Relaxed surfaces of YPd3Au2 (P6/mmm)

Miller indices refer to the conventional cell with roughly a = 5.4 Å, c = 4.5 Å. A slab's termination, or an adsorbate's site, needn't be the most stable one. Unless it was free, the lattice is the bulk crystal's, which may come from another functional.

A (11-21) slab (8 Au, 12 Pd and 4 Y atoms), relaxed in RPBE with the first 12 atoms held:
24
Lattice="7.1214 0 0 0.8675 7.0684 0 0 0 23.4977" pbc="T T F"
Au 5.037 0.256 9.992
Y 2.952 2.612 9.992
Pd 6.513 2.612 9.992
Au 0.867 4.968 9.992
Pd 3.386 6.146 9.992
Pd 0.434 0.384 11.163
Au 2.952 0.512 12.334
Pd 5.471 1.69 12.334
Au 0.867 2.868 12.334
Pd 2.344 5.224 12.334
Y 5.904 5.224 12.334
Pd 3.386 2.996 13.506
Au 5.116 2.452 7.599
Au 3.057 4.779 7.599
Pd 3.111 0.57 7.785
Pd 0.945 3.018 7.785
Y 0.341 0.301 8.21
Pd 5.606 4.96 8.672
Y 0.386 0.341 14.169
Pd 4.684 0.528 14.606
Pd 1.095 4.584 14.606
Au 5.896 3.079 14.73
Au 3.774 5.477 14.73
Pd 6.187 5.474 16.061

A (11-21) slab with H added as an adsorbate (8 Au, 1 H, 12 Pd and 4 Y atoms), relaxed in RPBE with the first 13 atoms held:
25
Lattice="7.1214 0 0 0.8675 7.0684 0 0 0 23.4977" pbc="T T F"
Pd 6.187 5.474 6.186
Au 5.896 3.079 7.518
Au 3.774 5.477 7.518
Pd 4.684 0.528 7.642
Pd 1.095 4.584 7.642
Y 0.386 0.341 8.078
Pd 3.386 2.996 8.742
Au 2.952 0.512 9.913
Pd 5.471 1.69 9.913
Au 0.867 2.868 9.913
Pd 2.344 5.224 9.913
Y 5.904 5.224 9.913
Pd 0.434 0.384 11.084
Pd 6.376 2.748 12.247
Y 3.261 2.885 12.166
Pd 3.504 5.994 12.247
Au 4.993 0.321 12.268
Au 0.927 4.916 12.268
Pd 5.731 5.071 13.712
Y 0.28 0.247 13.995
Pd 3.094 0.701 14.368
Pd 1.072 2.986 14.367
Au 5.218 2.499 14.724
Au 3.116 4.875 14.724
H 1.864 1.649 15.208

A (11-21) slab with H added as an adsorbate (8 Au, 1 H, 12 Pd and 4 Y atoms), relaxed in RPBE with the first 17 atoms held:
25
Lattice="7.1214 0 0 0.8675 7.0684 0 0 0 23.4977" pbc="T T F"
Au 5.116 2.452 6.349
Au 3.057 4.779 6.349
Pd 3.111 0.57 6.535
Pd 0.945 3.018 6.535
Y 0.341 0.301 6.96
Pd 5.606 4.96 7.422
Au 5.037 0.256 8.742
Y 2.952 2.612 8.742
Pd 6.513 2.612 8.742
Au 0.867 4.968 8.742
Pd 3.386 6.146 8.742
Pd 0.434 0.384 9.913
Au 2.952 0.512 11.084
Pd 5.471 1.69 11.084
Au 0.867 2.868 11.084
Pd 2.344 5.224 11.084
Y 5.904 5.224 11.084
Pd 3.478 3.086 12.132
Y 0.407 0.35 12.92
Au 3.836 5.583 13.439
Pd 4.357 0.901 13.466
Au 6.007 3.1 13.476
Pd 1.429 4.267 13.478
Pd 6.438 5.76 14.138
H 0.889 5.353 14.724

A (11-21) slab with H added as an adsorbate (8 Au, 1 H, 12 Pd and 4 Y atoms), relaxed in RPBE with the first 17 atoms held:
25
Lattice="7.1214 0 0 0.8675 7.0684 0 0 0 23.4977" pbc="T T F"
Au 5.116 2.452 6.349
Au 3.057 4.779 6.349
Pd 3.111 0.57 6.535
Pd 0.945 3.018 6.535
Y 0.341 0.301 6.96
Pd 5.606 4.96 7.422
Au 5.037 0.256 8.742
Y 2.952 2.612 8.742
Pd 6.513 2.612 8.742
Au 0.867 4.968 8.742
Pd 3.386 6.146 8.742
Pd 0.434 0.384 9.913
Au 2.952 0.512 11.084
Pd 5.471 1.69 11.084
Au 0.867 2.868 11.084
Pd 2.344 5.224 11.084
Y 5.904 5.224 11.084
Pd 3.51 3.105 12.115
Y 0.528 0.467 12.935
Au 5.982 3.021 13.528
Au 3.727 5.57 13.528
Pd 4.137 0.931 13.594
H 2.842 2.515 13.626
Pd 1.428 3.992 13.594
Pd 6.508 5.758 13.76

A (11-21) slab (8 Au, 12 Pd and 4 Y atoms), relaxed in RPBE with the first 13 atoms held:
24
Lattice="7.1214 0 0 0.8675 7.0684 0 0 0 23.4977" pbc="T T F"
Pd 6.187 5.474 6.186
Au 5.896 3.079 7.518
Au 3.774 5.477 7.518
Pd 4.684 0.528 7.642
Pd 1.095 4.584 7.642
Y 0.386 0.341 8.078
Pd 3.386 2.996 8.742
Au 2.952 0.512 9.913
Pd 5.471 1.69 9.913
Au 0.867 2.868 9.913
Pd 2.344 5.224 9.913
Y 5.904 5.224 9.913
Pd 0.434 0.384 11.084
Y 3.212 2.842 12.146
Pd 6.385 2.74 12.248
Pd 3.497 6.003 12.248
Au 5.01 0.296 12.271
Au 0.904 4.936 12.271
Pd 5.708 5.051 13.724
Y 0.357 0.316 13.99
Pd 3.103 0.624 14.391
Pd 0.998 3.003 14.391
Au 5.135 2.483 14.688
Au 3.09 4.795 14.688

A (11-21) slab with CO added as an adsorbate (8 Au, 1 C, 1 O, 12 Pd and 4 Y atoms), relaxed in RPBE with the first 17 atoms held:
26
Lattice="7.1214 0 0 0.8675 7.0684 0 0 0 23.4977" pbc="T T F"
Au 5.116 2.452 6.349
Au 3.057 4.779 6.349
Pd 3.111 0.57 6.535
Pd 0.945 3.018 6.535
Y 0.341 0.301 6.96
Pd 5.606 4.96 7.422
Au 5.037 0.256 8.742
Y 2.952 2.612 8.742
Pd 6.513 2.612 8.742
Au 0.867 4.968 8.742
Pd 3.386 6.146 8.742
Pd 0.434 0.384 9.913
Au 2.952 0.512 11.084
Pd 5.471 1.69 11.084
Au 0.867 2.868 11.084
Pd 2.344 5.224 11.084
Y 5.904 5.224 11.084
Pd 3.406 2.998 12.242
Y 0.38 0.341 12.907
Pd 4.582 0.694 13.394
Au 5.965 3.102 13.446
Au 3.94 5.497 13.412
Pd 1.404 4.338 13.55
Pd 6.462 5.616 14.572
C 0.938 4.8 15.471
O 1.383 4.656 16.549

A (11-21) slab with CO added as an adsorbate (8 Au, 1 C, 1 O, 12 Pd and 4 Y atoms), relaxed in RPBE with the first 17 atoms held:
26
Lattice="7.1214 0 0 0.8675 7.0684 0 0 0 23.4977" pbc="T T F"
Au 5.116 2.452 6.349
Au 3.057 4.779 6.349
Pd 3.111 0.57 6.535
Pd 0.945 3.018 6.535
Y 0.341 0.301 6.96
Pd 5.606 4.96 7.422
Au 5.037 0.256 8.742
Y 2.952 2.612 8.742
Pd 6.513 2.612 8.742
Au 0.867 4.968 8.742
Pd 3.386 6.146 8.742
Pd 0.434 0.384 9.913
Au 2.952 0.512 11.084
Pd 5.471 1.69 11.084
Au 0.867 2.868 11.084
Pd 2.344 5.224 11.084
Y 5.904 5.224 11.084
Pd 3.302 2.882 12.359
Y 0.536 0.463 12.956
Pd 4.739 0.427 13.32
Au 3.924 5.354 13.392
Au 5.902 3.005 13.476
Pd 1.251 4.513 13.525
Pd 6.198 5.351 14.911
C 0.969 5.766 15.087
O 1.533 6.817 15.348

A (11-21) slab with CO added as an adsorbate (8 Au, 1 C, 1 O, 12 Pd and 4 Y atoms), relaxed in RPBE with the first 17 atoms held:
26
Lattice="7.1214 0 0 0.8675 7.0684 0 0 0 23.4977" pbc="T T F"
Au 5.116 2.452 6.349
Au 3.057 4.779 6.349
Pd 3.111 0.57 6.535
Pd 0.945 3.018 6.535
Y 0.341 0.301 6.96
Pd 5.606 4.96 7.422
Au 5.037 0.256 8.742
Y 2.952 2.612 8.742
Pd 6.513 2.612 8.742
Au 0.867 4.968 8.742
Pd 3.386 6.146 8.742
Pd 0.434 0.384 9.913
Au 2.952 0.512 11.084
Pd 5.471 1.69 11.084
Au 0.867 2.868 11.084
Pd 2.344 5.224 11.084
Y 5.904 5.224 11.084
Pd 3.496 3.073 12.091
Y 0.487 0.435 12.894
Pd 4.384 0.82 13.438
Au 5.97 3.052 13.474
Au 3.85 5.527 13.452
Pd 1.522 3.935 13.711
Pd 6.621 5.69 13.844
C 1.508 3.828 15.609
O 1.553 3.741 16.761

A (11-21) slab (8 Au, 12 Pd and 4 Y atoms), relaxed in RPBE with the first 17 atoms held:
24
Lattice="7.1214 0 0 0.8675 7.0684 0 0 0 23.4977" pbc="T T F"
Au 5.116 2.452 6.349
Au 3.057 4.779 6.349
Pd 3.111 0.57 6.535
Pd 0.945 3.018 6.535
Y 0.341 0.301 6.96
Pd 5.606 4.96 7.422
Au 5.037 0.256 8.742
Y 2.952 2.612 8.742
Pd 6.513 2.612 8.742
Au 0.867 4.968 8.742
Pd 3.386 6.146 8.742
Pd 0.434 0.384 9.913
Au 2.952 0.512 11.084
Pd 5.471 1.69 11.084
Au 0.867 2.868 11.084
Pd 2.344 5.224 11.084
Y 5.904 5.224 11.084
Pd 3.28 2.9 12.395
Y 0.409 0.361 12.913
Pd 4.684 0.504 13.351
Pd 1.072 4.588 13.353
Au 5.859 3.091 13.469
Au 3.781 5.438 13.471
Pd 6.188 5.475 14.826
